Relaxed structures from a DFT study of interstitial O in amorphous In2O3

They can include metastable forms and reference structures, such as a clean host or a free molecule. Learned potentials proposed many of the starting structures, and made any amorphous part.

A periodic cell (In72O109), relaxed in r2SCAN:
181
Lattice="13.5936 0 0 0 13.5936 0 0 0 13.5936" pbc="T T T"
O 9.83 4.445 0.004
O 3.594 2.829 0.18
In 10.701 8.889 0.206
O 3.413 11.529 0.219
O 0.073 12.352 0.259
In 11.618 12.974 0.363
In 7.136 10.165 0.505
O 8.297 11.796 0.463
O 12.725 4.694 0.694
O 1.128 6.731 0.696
In 5.667 7.237 0.728
O 3.951 8.424 0.904
O 9.606 0.344 0.989
O 12.026 1.467 0.962
In 7.945 4.747 0.97
O 5.628 0.498 1.091
O 11.819 7.212 1.129
In 4.658 4.37 1.193
O 13.483 9.673 1.481
In 2.374 9.836 1.532
O 2.513 0.183 1.603
In 0.424 0.901 1.628
In 1.101 4.753 1.603
In 10.916 5.368 1.592
O 6.976 8.522 1.782
In 4.342 12.479 1.844
O 1.228 2.791 1.927
In 10.148 2.084 2.006
O 6.209 5.6 2.033
O 8.207 2.905 2.088
O 9.11 6.251 2.131
O 10.232 9.537 2.13
O 3.063 5.196 2.225
O 5.939 10.987 2.181
In 13.558 7.661 2.291
In 9.142 12.223 2.272
In 3.151 2.03 2.357
O 11.265 12.207 2.432
In 6.636 1.623 2.576
O 5 2.881 2.81
O 11.018 3.776 2.92
In 8.859 8.147 2.934
In 12.084 10.266 2.928
O 3.125 11.038 3.008
O 1.839 8.425 3.15
O 7.897 0.081 3.36
O 0.549 5.879 3.355
In 5.669 9.171 3.444
O 13.465 0.719 3.552
In 2.814 6.608 3.743
O 8.374 10.931 3.752
O 4.825 13.226 3.792
O 4.699 7.38 3.906
In 6.575 12.094 4.007
O 10.499 1.284 4.106
In 6.368 6.024 4.063
O 12.697 8.493 4.067
O 2.588 2.303 4.337
O 7.277 7.956 4.348
In 11.935 13.152 4.253
O 13.108 11.272 4.479
In 11.308 3.106 4.817
O 9.888 8.542 4.831
In 3.558 11.852 4.894
In 1.002 9.139 4.968
O 5.417 10.543 4.997
O 8.178 5.513 5.124
In 0.895 1.497 5.205
In 8.888 0.435 5.293
O 5.632 4.533 5.298
In 0.537 5.141 5.285
O 2.644 5.053 5.302
In 4.002 3.283 5.443
O 13.268 3.286 5.404
In 9.386 10.518 5.535
O 10.345 12.402 5.53
O 7.451 1.956 5.598
O 2.012 13.199 5.588
In 11.594 8.082 5.947
O 1.862 7.418 5.97
O 2.155 10.537 6.023
O 7.227 12.657 6.03
O 12.837 0.145 6.12
In 8.45 7.364 6.122
In 7.436 3.947 6.195
O 4.532 1.472 6.328
In 0.479 11.911 6.252
O 12.842 6.292 6.437
O 10.446 3.745 6.553
O 13.196 9.268 6.686
O 7.9 9.493 6.718
In 6.284 0.756 6.946
In 6.24 10.909 6.983
O 4.403 12.133 6.975
O 1.555 1.863 7.207
In 3.143 5.934 7.189
O 10.284 6.963 7.185
In 3.051 0.341 7.302
O 9.456 0.664 7.345
O 10.539 10.003 7.281
O 3.989 4.076 7.49
In 11.375 13.259 7.534
In 11.465 5.267 7.731
In 0.574 7.698 7.712
O 7.412 6.739 7.837
In 3.219 10.509 7.96
O 5.096 9.594 8.141
O 13.029 11.814 8.078
In 9.796 2.606 8.226
O 7.753 3.558 8.22
O 11.778 1.572 8.572
In 0.151 2.365 8.567
In 8.889 9.684 8.594
O 13.102 4.305 8.744
O 1.59 6.17 8.698
O 4.135 6.938 8.654
In 12.149 9.987 8.661
O 7.557 11.396 8.678
O 2.262 12.334 8.661
O 1.806 9.208 8.806
O 6.816 0.731 8.921
In 5.949 7.809 8.898
O 3.964 1.036 9.049
O 12.527 7.95 9.012
In 3.944 3.078 9.223
O 10.18 4.504 9.239
In 8.564 13.2 9.188
In 8.205 5.434 9.295
O 10.599 12.551 9.383
In 2.62 7.653 9.944
In 0.595 12.072 9.918
O 9.256 1.519 10.032
O 7.439 8.983 9.997
O 10.403 9.557 10.065
O 2.167 3.459 10.173
O 0.729 1.266 10.302
In 7.254 2.321 10.288
In 0.646 5.014 10.373
O 6.567 6.435 10.438
In 3.587 13.131 10.352
O 4.7 11.425 10.531
In 11.268 1.018 10.595
In 11.315 7.611 10.619
O 13.301 0.247 10.654
In 6.691 10.887 10.663
O 5.333 3.228 10.795
O 9.487 6.624 10.821
O 12.799 10.794 10.772
O 8.056 4.141 11.057
O 8.417 12.037 11.146
In 10.603 11.341 11.225
O 12.137 5.713 11.27
O 3.821 8.357 11.43
O 2.093 11.938 11.399
In 10.213 4.508 11.485
O 1.374 6.742 11.46
O 11.467 2.805 11.624
In 7.899 7.705 11.682
In 6.065 4.964 11.867
O 7.017 1.042 11.999
O 3.529 0.771 12.064
In 2.214 2.569 12.115
O 10.628 13.322 12.123
In 3.784 10.303 12.157
O 0.789 4.125 12.366
O 12.242 8.38 12.372
O 5.986 9.923 12.431
In 8.496 13.45 12.793
In 13.155 6.448 12.932
In 13.43 10.286 12.893
In 5.295 1.717 12.989
In 2.774 7.331 13.035
O 8.794 9.011 13.011
O 0.818 1.343 13.12
In 12.835 2.892 13.143
O 4.416 5.873 13.141
O 7.199 6.361 13.146
O 1.783 9.454 13.09
O 11.321 10.883 13.2
In 2.003 13.081 13.168
O 6.291 3.636 13.552

A periodic cell (In72O109), relaxed in HSE06:
181
Lattice="13.5936 0 0 0 13.5936 0 0 0 13.5936" pbc="T T T"
O 3.612 2.835 0.168
In 10.717 8.887 0.21
O 3.416 11.54 0.22
O 0.067 12.352 0.241
In 11.623 12.966 0.369
In 7.152 10.158 0.528
O 8.281 11.805 0.49
O 12.737 4.667 0.695
O 1.126 6.715 0.681
In 5.671 7.233 0.735
In 7.952 4.757 0.947
O 3.952 8.409 0.891
O 9.609 0.344 0.991
O 12.035 1.461 0.959
O 5.627 0.478 1.08
O 11.833 7.184 1.121
In 4.667 4.372 1.171
O 13.456 9.662 1.488
In 2.392 9.817 1.539
O 2.514 0.202 1.6
In 0.433 0.937 1.633
In 1.101 4.75 1.608
In 10.923 5.351 1.573
O 6.984 8.514 1.791
In 4.336 12.466 1.849
O 1.266 2.799 1.949
In 10.159 2.073 2.008
O 8.228 2.899 2.033
O 6.216 5.597 2.032
O 9.125 6.222 2.144
O 10.25 9.482 2.141
O 3.071 5.196 2.203
O 5.934 10.971 2.2
In 13.567 7.657 2.27
In 9.125 12.255 2.287
In 3.173 2.027 2.374
O 11.241 12.196 2.427
In 6.662 1.629 2.5
O 5.025 2.861 2.742
O 11.011 3.767 2.913
In 8.876 8.108 2.935
In 12.075 10.258 2.928
O 3.085 11.051 2.995
O 1.846 8.402 3.156
O 0.565 5.879 3.348
O 7.868 0.101 3.367
O 13.469 0.695 3.547
In 5.72 9.163 3.471
In 2.842 6.594 3.714
O 8.374 10.975 3.771
O 4.794 13.189 3.793
O 4.716 7.379 3.897
In 6.557 12.103 4.018
O 10.491 1.284 4.101
In 6.363 6.012 4.063
O 12.718 8.473 4.051
In 11.917 13.151 4.244
O 7.301 7.939 4.347
O 2.617 2.293 4.357
O 13.033 11.276 4.487
In 11.327 3.091 4.8
O 9.893 8.555 4.842
In 3.535 11.83 4.885
In 1.006 9.081 4.983
O 5.419 10.536 4.998
In 0.909 1.473 5.187
O 8.142 5.525 5.155
In 8.876 0.433 5.297
O 13.29 3.27 5.348
O 5.618 4.504 5.28
In 0.552 5.119 5.261
O 2.649 5.079 5.305
In 3.977 3.284 5.506
In 9.384 10.52 5.542
O 10.317 12.415 5.517
O 7.476 1.964 5.639
O 1.998 13.178 5.6
In 11.617 8.009 5.881
O 1.868 7.426 6.021
O 2.108 10.524 6.001
O 7.183 12.677 6.038
O 12.81 0.13 6.114
In 8.458 7.376 6.133
In 7.411 3.95 6.192
In 0.445 11.903 6.225
O 4.53 1.479 6.386
O 12.869 6.25 6.427
O 10.506 3.712 6.549
O 13.154 9.219 6.667
O 7.893 9.515 6.726
In 6.299 0.785 6.961
In 6.219 10.915 6.989
O 4.355 12.095 6.952
O 10.317 6.926 7.117
O 1.527 1.826 7.196
In 3.125 5.951 7.209
In 3.041 0.315 7.311
O 9.445 0.655 7.347
O 10.486 10.087 7.32
O 3.943 4.085 7.516
In 11.356 13.251 7.529
In 11.482 5.241 7.719
In 0.555 7.693 7.731
O 7.449 6.792 7.867
In 3.189 10.49 7.929
O 5.08 9.606 8.149
O 13.024 11.792 8.065
In 9.779 2.609 8.209
O 7.775 3.598 8.197
In 0.099 2.345 8.514
O 11.747 1.568 8.556
In 8.861 9.733 8.614
In 12.118 9.983 8.632
O 1.589 6.18 8.711
O 4.142 6.952 8.655
O 7.525 11.424 8.695
O 2.262 12.308 8.677
O 13.124 4.292 8.751
O 1.811 9.183 8.789
O 6.829 0.772 8.928
In 5.953 7.825 8.904
O 12.514 7.971 9.019
O 3.921 1.022 9.063
In 3.961 3.058 9.235
O 10.188 4.51 9.22
In 8.556 13.214 9.194
In 8.218 5.447 9.293
O 10.593 12.583 9.393
In 2.626 7.657 9.945
In 0.582 12.078 9.916
O 9.256 1.529 10.019
O 7.428 9.007 10.016
O 10.396 9.576 10.068
O 2.257 3.506 10.247
O 0.682 1.314 10.271
In 7.279 2.329 10.325
In 0.687 4.992 10.37
O 6.581 6.448 10.439
In 3.571 13.124 10.372
O 13.299 0.285 10.581
In 11.255 1.02 10.588
In 11.323 7.631 10.632
O 4.722 11.464 10.612
In 6.697 10.902 10.695
O 5.377 3.249 10.761
O 9.498 6.646 10.8
O 12.802 10.806 10.777
O 8.078 4.158 11.043
In 10.633 11.353 11.216
O 8.421 12.047 11.15
O 12.132 5.727 11.272
O 3.789 8.385 11.439
O 2.068 11.976 11.405
In 10.228 4.523 11.466
O 1.396 6.728 11.457
O 11.439 2.795 11.633
In 7.918 7.707 11.68
In 6.073 4.977 11.857
O 7.042 1.059 12.034
O 3.531 0.779 12.07
In 2.225 2.582 12.14
O 10.638 13.323 12.129
In 3.817 10.306 12.191
O 0.763 4.109 12.347
O 12.248 8.376 12.382
O 6.005 9.932 12.46
In 8.508 13.434 12.799
In 13.158 6.43 12.925
In 13.432 10.294 12.905
In 5.294 1.705 12.994
In 2.775 7.33 13.03
O 8.805 8.984 13.034
O 0.822 1.355 13.126
In 12.826 2.882 13.12
O 4.429 5.884 13.138
O 7.193 6.374 13.141
O 1.775 9.466 13.125
O 11.321 10.879 13.194
In 2 13.086 13.18
O 6.295 3.648 13.53
O 9.828 4.498 13.568

A periodic cell (In72O109, charge -1, net moment 1 μB), relaxed in r2SCAN:
181
Lattice="13.5936 0 0 0 13.5936 0 0 0 13.5936" pbc="T T T"
O 3.657 2.898 0.183
In 10.987 8.94 0.279
O 3.344 11.627 0.272
O 0.107 12.476 0.284
In 11.62 13.019 0.334
O 8.354 11.63 0.391
In 6.758 10.39 0.54
In 5.878 7.354 0.575
O 12.782 4.757 0.663
O 1.248 6.799 0.753
O 9.598 0.287 0.945
O 12.021 1.513 0.911
In 8.019 4.739 0.953
O 4.056 8.463 1.039
O 5.654 0.505 1.135
In 4.755 4.459 1.158
O 11.957 7.24 1.186
In 10.965 5.411 1.529
O 13.549 9.741 1.511
O 2.522 0.362 1.604
In 0.41 0.957 1.611
In 1.106 4.822 1.617
In 2.453 9.903 1.583
O 7.056 8.678 1.804
O 1.208 2.854 1.855
In 4.233 12.624 1.919
In 10.138 2.074 1.956
O 6.287 5.692 1.987
O 8.207 2.894 2.083
O 9.176 6.321 2.06
O 10.315 9.609 2.127
O 3.105 5.115 2.236
O 5.746 11.034 2.234
In 9.194 12.108 2.209
In 0.064 7.74 2.343
In 3.128 2.22 2.395
O 11.306 12.244 2.419
In 6.639 1.62 2.667
O 5.039 2.942 2.788
O 11.018 3.793 2.841
In 8.897 8.211 2.896
In 12.174 10.327 2.979
O 2.961 11.232 3.053
O 1.939 8.474 3.233
O 7.935 0.017 3.287
O 0.63 5.941 3.389
O 13.465 0.832 3.545
In 5.706 9.11 3.464
In 2.882 6.597 3.682
O 8.349 10.871 3.7
O 4.859 13.283 3.858
In 6.407 5.996 4.042
O 4.737 7.351 4.02
In 6.577 12.087 3.97
O 10.502 1.319 4.063
O 12.793 8.555 4.131
In 11.96 13.212 4.228
O 7.327 7.924 4.329
O 2.561 2.406 4.382
O 13.119 11.363 4.515
In 11.317 3.16 4.751
O 9.943 8.54 4.787
In 3.572 11.875 4.949
O 8.234 5.471 5.04
O 5.404 10.534 4.96
In 1.095 9.137 5.085
In 8.894 0.418 5.218
In 0.868 1.567 5.254
O 13.274 3.383 5.345
O 5.673 4.528 5.315
O 2.691 5.142 5.306
In 0.581 5.226 5.342
O 7.4 1.907 5.447
In 4 3.353 5.498
In 9.411 10.511 5.482
O 10.349 12.406 5.46
O 2.031 13.266 5.582
In 11.624 8.13 5.99
O 7.242 12.627 5.973
O 12.844 0.196 6.09
In 7.511 3.893 6.103
In 8.502 7.328 6.069
O 1.843 7.434 6.13
O 2.195 10.59 6.113
In 0.52 11.968 6.272
O 4.54 1.547 6.373
O 10.398 3.76 6.472
O 12.869 6.325 6.517
O 7.936 9.489 6.669
O 13.239 9.293 6.756
In 6.276 0.706 6.889
In 6.254 10.875 6.92
O 4.459 12.192 6.995
O 10.306 6.94 7.142
In 3.143 6.028 7.222
O 10.584 9.984 7.205
In 3.05 0.396 7.301
O 9.404 0.644 7.278
O 1.493 1.854 7.29
O 3.877 4.124 7.528
In 11.367 13.308 7.481
In 11.477 5.227 7.719
O 7.407 6.693 7.739
In 0.555 7.742 7.871
O 5.122 9.515 8.009
O 7.747 3.515 8.136
In 3.306 10.602 8.142
O 13.014 11.882 8.056
In 9.778 2.581 8.162
O 11.71 1.638 8.448
In 8.916 9.719 8.54
O 7.549 11.421 8.609
O 4.186 6.887 8.747
In 12.184 10.053 8.661
O 2.22 12.445 8.655
In 0.162 2.28 8.774
O 13.113 4.262 8.779
O 1.61 6.19 8.79
In 6.007 7.789 8.845
O 6.802 0.707 8.879
O 1.896 9.221 8.882
O 3.967 1.082 9.056
In 3.866 3.11 9.247
O 10.198 4.418 9.175
In 8.221 5.391 9.2
O 12.523 8.042 9.167
In 8.582 13.208 9.161
O 10.628 12.604 9.345
O 7.452 9.026 9.94
In 0.508 12.386 9.903
O 9.255 1.504 10.002
In 2.709 7.673 10.015
O 10.456 9.704 9.953
O 1.972 3.219 10.139
O 4.507 11.308 10.116
O 13.484 0.736 10.235
In 7.24 2.287 10.253
In 3.62 13.166 10.332
In 0.615 5.056 10.377
O 6.621 6.416 10.379
In 11.332 1.039 10.515
O 9.503 6.534 10.549
In 6.606 10.913 10.514
O 5.304 3.256 10.77
In 11.227 7.781 10.819
O 12.843 11.005 10.801
O 8.065 4.093 10.987
O 8.412 12.013 11.086
In 10.627 11.376 11.216
O 12.154 5.826 11.327
In 10.246 4.55 11.409
O 2.064 12.043 11.399
O 11.525 2.853 11.539
O 1.527 6.726 11.527
O 3.88 8.499 11.487
In 8.024 7.654 11.602
In 6.156 4.956 11.821
O 7.007 1.005 11.98
O 3.569 0.806 12.059
In 3.586 10.473 12.065
O 10.656 13.368 12.069
In 2.281 2.673 12.199
O 9.76 8.507 12.346
O 0.834 4.201 12.361
O 12.573 8.498 12.412
O 5.701 10.946 12.414
O 6.606 8.815 12.708
In 8.484 13.373 12.755
In 13.308 6.543 12.921
In 13.529 10.409 12.864
O 0.823 1.417 13.036
In 5.345 1.722 13.037
In 12.833 2.967 13.104
O 4.537 5.958 13.13
O 7.391 6.25 13.094
In 2.904 7.421 13.103
O 1.855 9.524 13.128
O 11.39 10.962 13.201
In 2.032 13.195 13.184
O 6.338 3.637 13.525
O 9.9 4.406 13.56

A periodic cell (In72O109, charge -1, net moment 1 μB), relaxed in HSE06:
181
Lattice="13.5936 0 0 0 13.5936 0 0 0 13.5936" pbc="T T T"
O 3.66 2.916 0.15
In 11.076 8.944 0.301
O 3.406 11.654 0.257
O 0.107 12.468 0.281
In 11.619 12.998 0.343
O 8.301 11.69 0.431
In 5.908 7.342 0.576
In 6.781 10.377 0.592
O 12.809 4.704 0.667
O 1.248 6.779 0.732
O 9.596 0.308 0.947
O 12.035 1.492 0.91
In 8.03 4.743 0.924
O 4.085 8.416 1.009
O 5.646 0.506 1.105
In 4.752 4.466 1.132
O 11.969 7.164 1.151
O 13.218 9.663 1.427
In 10.977 5.368 1.504
O 2.53 0.373 1.601
In 0.421 0.981 1.619
In 1.109 4.821 1.634
In 2.643 9.877 1.586
O 7.056 8.661 1.838
O 1.243 2.858 1.89
In 4.239 12.64 1.923
In 10.163 2.067 1.958
O 8.242 2.898 2.029
O 6.291 5.679 1.986
O 9.19 6.254 2.084
O 10.262 9.538 2.123
O 3.114 5.135 2.222
In 9.143 12.181 2.233
In 0.056 7.755 2.295
O 5.737 11.022 2.26
In 3.147 2.215 2.412
O 11.246 12.23 2.424
In 6.67 1.65 2.545
O 5.057 2.927 2.717
O 11.031 3.773 2.841
In 8.908 8.134 2.888
In 12.059 10.289 3.015
O 2.947 11.245 3.035
O 1.922 8.488 3.185
O 7.885 0.071 3.31
O 0.655 5.967 3.382
O 13.471 0.787 3.542
In 5.778 9.112 3.526
In 2.888 6.607 3.667
O 8.325 10.95 3.729
O 4.805 13.254 3.868
In 6.389 5.983 4.037
O 4.743 7.364 4
In 6.543 12.123 4.001
O 10.494 1.315 4.064
O 12.794 8.524 4.112
In 11.932 13.202 4.216
O 7.35 7.897 4.34
O 2.586 2.386 4.4
O 13.037 11.343 4.506
In 11.336 3.141 4.743
O 9.941 8.559 4.789
In 3.54 11.851 4.943
O 5.409 10.538 4.981
O 8.189 5.48 5.073
In 1.073 9.099 5.066
In 8.883 0.426 5.238
In 0.875 1.54 5.24
O 13.301 3.367 5.282
O 5.643 4.505 5.293
In 0.581 5.214 5.311
O 2.682 5.162 5.314
O 7.446 1.938 5.538
In 9.393 10.514 5.487
O 10.313 12.413 5.455
In 3.967 3.352 5.555
O 2.007 13.239 5.599
In 11.626 8.094 5.959
O 7.185 12.675 6
O 12.818 0.175 6.074
In 7.466 3.92 6.13
In 8.505 7.333 6.083
O 1.851 7.454 6.142
O 2.14 10.573 6.073
In 0.474 11.946 6.236
O 4.536 1.544 6.412
O 10.472 3.737 6.476
O 12.893 6.298 6.509
O 13.206 9.263 6.731
O 7.921 9.518 6.679
In 6.299 0.776 6.924
In 6.239 10.901 6.943
O 4.392 12.137 6.989
O 10.329 6.9 7.082
In 3.123 6.038 7.235
O 10.547 9.992 7.218
In 3.041 0.367 7.305
O 9.418 0.648 7.289
O 1.473 1.814 7.281
In 11.37 13.324 7.491
O 3.853 4.136 7.554
In 11.502 5.206 7.707
O 7.433 6.736 7.767
In 0.544 7.753 7.867
O 13.01 11.863 8.044
O 7.774 3.562 8.136
O 5.128 9.545 8.055
In 3.283 10.588 8.119
In 9.782 2.594 8.157
O 11.711 1.642 8.454
In 8.898 9.754 8.553
In 12.149 10.051 8.635
O 7.544 11.449 8.624
O 4.186 6.92 8.731
O 2.224 12.423 8.685
In 0.163 2.266 8.765
O 13.136 4.244 8.783
O 1.6 6.208 8.786
O 6.825 0.753 8.898
In 6.014 7.804 8.863
O 1.905 9.208 8.864
O 3.944 1.065 9.057
O 10.216 4.43 9.162
In 8.244 5.416 9.21
O 12.516 8.067 9.16
In 8.586 13.229 9.17
In 3.884 3.088 9.253
O 10.627 12.626 9.348
In 0.504 12.376 9.902
O 9.267 1.521 9.993
In 2.705 7.672 10.007
O 7.459 9.046 9.958
O 10.447 9.727 9.962
O 2.006 3.216 10.144
O 13.479 0.725 10.214
O 4.538 11.347 10.187
In 7.272 2.305 10.287
In 3.6 13.166 10.342
In 0.636 5.043 10.368
O 6.641 6.439 10.39
In 11.332 1.05 10.515
O 9.525 6.55 10.538
In 6.62 10.926 10.533
O 5.338 3.276 10.742
In 11.248 7.8 10.835
O 12.853 11.019 10.813
O 8.088 4.115 10.981
O 8.408 12.041 11.091
In 10.655 11.403 11.205
O 12.168 5.832 11.319
In 10.272 4.568 11.394
O 2.061 12.046 11.418
O 11.521 2.852 11.542
O 1.554 6.702 11.518
O 3.813 8.523 11.498
In 8.068 7.664 11.62
In 6.178 4.97 11.814
O 7.027 1.034 12.006
O 3.562 0.811 12.056
In 3.59 10.489 12.072
O 10.662 13.386 12.075
In 2.276 2.668 12.197
O 0.817 4.172 12.321
O 9.823 8.446 12.391
O 12.622 8.492 12.39
O 5.735 10.823 12.435
O 6.66 8.818 12.746
In 8.498 13.385 12.754
In 13.31 6.523 12.912
In 13.526 10.418 12.885
In 5.332 1.731 13.017
O 0.833 1.419 13.055
In 12.835 2.948 13.088
O 4.558 5.968 13.121
O 7.403 6.25 13.092
In 2.906 7.401 13.094
O 1.853 9.558 13.234
O 11.365 10.977 13.174
In 2.033 13.187 13.2
O 6.336 3.643 13.508
O 9.91 4.426 13.529

A periodic cell (In72O109, charge -2), relaxed in r2SCAN:
181
Lattice="13.5936 0 0 0 13.5936 0 0 0 13.5936" pbc="T T T"
O 3.654 2.984 0.215
O 0.119 12.475 0.215
In 10.986 8.938 0.273
O 3.264 11.634 0.35
In 11.646 13.032 0.329
In 5.948 7.459 0.434
In 6.57 10.512 0.365
O 8.277 11.638 0.388
O 12.793 4.751 0.655
O 1.248 6.821 0.748
O 9.64 0.25 0.942
O 12.051 1.525 0.904
In 8.017 4.761 0.947
O 4.099 8.566 1.006
In 4.764 4.555 1.149
O 11.966 7.239 1.177
O 5.674 0.549 1.283
In 10.969 5.403 1.523
O 13.559 9.763 1.523
O 2.538 0.428 1.623
In 0.439 1.033 1.636
In 1.125 4.844 1.598
In 2.428 9.954 1.6
O 7.041 8.77 1.724
O 6.307 5.767 1.95
In 10.125 2.047 1.967
O 1.223 2.902 2.008
O 9.192 6.355 2.03
In 4.213 12.677 1.966
O 8.201 2.885 2.087
O 10.328 9.644 2.114
O 3.108 5.174 2.248
O 5.71 11.078 2.18
In 9.227 12.028 2.17
In 0.061 7.75 2.34
In 3.177 2.29 2.424
O 11.346 12.239 2.447
O 5.085 3.021 2.759
O 11.02 3.775 2.836
In 8.857 8.262 2.849
In 6.654 1.643 2.866
In 12.198 10.336 3.009
O 2.957 11.278 3.085
O 1.927 8.503 3.224
O 7.997 13.559 3.275
O 0.619 5.952 3.384
In 5.673 9.1 3.372
O 13.493 0.812 3.563
In 2.847 6.621 3.736
O 8.368 10.812 3.677
In 6.611 12.047 3.918
O 4.925 13.315 3.933
In 6.363 5.98 4.018
O 4.715 7.36 4.022
O 10.526 1.289 4.073
O 12.772 8.548 4.128
O 7.308 7.902 4.274
In 12.021 13.169 4.273
O 2.675 2.311 4.446
O 13.227 11.314 4.576
In 11.363 3.119 4.737
O 9.93 8.514 4.762
O 5.425 10.521 4.911
O 8.176 5.406 5.014
In 3.609 11.879 4.968
In 1.065 9.209 5.067
In 8.898 0.384 5.202
In 0.919 1.533 5.274
O 7.27 1.829 5.314
O 13.319 3.353 5.329
O 5.611 4.516 5.312
O 2.655 5.131 5.329
In 0.556 5.226 5.332
In 9.409 10.486 5.475
O 10.382 12.374 5.475
In 3.949 3.356 5.64
O 2.09 13.274 5.613
O 7.308 12.549 5.945
In 8.488 7.282 6.015
In 11.603 8.124 5.992
O 12.885 0.182 6.124
In 7.423 3.821 6.07
O 1.824 7.454 6.087
O 2.281 10.556 6.099
In 0.614 11.969 6.422
O 10.452 3.726 6.46
O 12.861 6.319 6.522
O 7.945 9.446 6.655
In 6.168 0.513 6.841
O 4.541 1.714 6.841
O 13.232 9.293 6.757
In 6.273 10.815 6.898
O 4.596 12.319 6.966
O 10.286 6.895 7.104
In 3.103 6.08 7.234
O 10.582 9.937 7.197
O 9.366 0.641 7.251
O 1.522 1.848 7.324
In 3.025 0.316 7.428
In 11.344 13.284 7.476
O 3.822 4.201 7.596
In 11.477 5.203 7.714
O 7.381 6.638 7.68
O 5.077 9.423 7.841
In 0.538 7.746 7.858
In 9.767 2.564 8.14
O 7.751 3.482 8.086
O 12.914 11.886 8.087
In 3.312 10.538 8.154
O 1.992 12.232 8.332
O 11.695 1.618 8.444
In 8.92 9.722 8.533
O 7.512 11.368 8.634
In 12.182 10.046 8.67
In 0.162 2.259 8.79
O 13.114 4.24 8.788
O 1.579 6.209 8.795
O 4.153 6.921 8.767
In 6.002 7.756 8.782
O 6.695 0.647 8.887
O 1.86 9.195 8.891
In 3.872 2.945 9.151
O 10.188 4.398 9.16
In 8.214 5.377 9.168
O 12.498 8.03 9.158
In 8.507 13.169 9.168
O 3.614 0.91 9.335
O 10.561 12.607 9.342
O 7.457 8.966 9.868
O 4.531 11.201 9.942
In 0.613 12.394 9.904
O 9.209 1.474 9.97
In 2.687 7.683 10.044
O 10.462 9.711 9.961
O 2.006 3.237 10.139
O 13.475 0.713 10.236
In 7.214 2.262 10.237
O 6.613 6.4 10.338
In 0.644 5.039 10.371
In 11.306 1.017 10.492
O 9.487 6.523 10.525
O 5.306 3.243 10.674
In 6.606 10.761 10.652
In 4.156 13.105 10.67
In 11.215 7.764 10.818
O 12.899 11.047 10.82
O 8.061 4.072 10.951
O 8.411 11.963 11.103
In 10.633 11.392 11.207
O 12.15 5.815 11.329
O 2.241 12.137 11.343
In 10.228 4.549 11.399
O 11.508 2.838 11.521
O 1.534 6.721 11.545
O 3.865 8.544 11.498
In 8.008 7.67 11.596
In 6.157 4.942 11.772
O 6.994 1.011 12.007
In 3.577 10.501 12.112
O 10.654 13.375 12.066
O 3.702 0.826 12.229
In 2.353 2.698 12.18
O 9.782 8.453 12.344
O 5.527 11.524 12.319
O 0.853 4.197 12.361
O 12.578 8.505 12.405
O 6.604 8.979 12.539
In 8.471 13.352 12.754
In 13.311 6.549 12.91
In 13.517 10.418 12.861
O 7.4 6.23 13.046
O 0.883 1.466 13.065
In 12.837 2.973 13.065
O 4.551 6.026 13.108
In 2.909 7.464 13.125
O 1.841 9.538 13.125
In 5.412 1.751 13.201
O 11.37 10.97 13.201
In 2.043 13.224 13.184
O 6.335 3.677 13.504
O 9.901 4.401 13.554
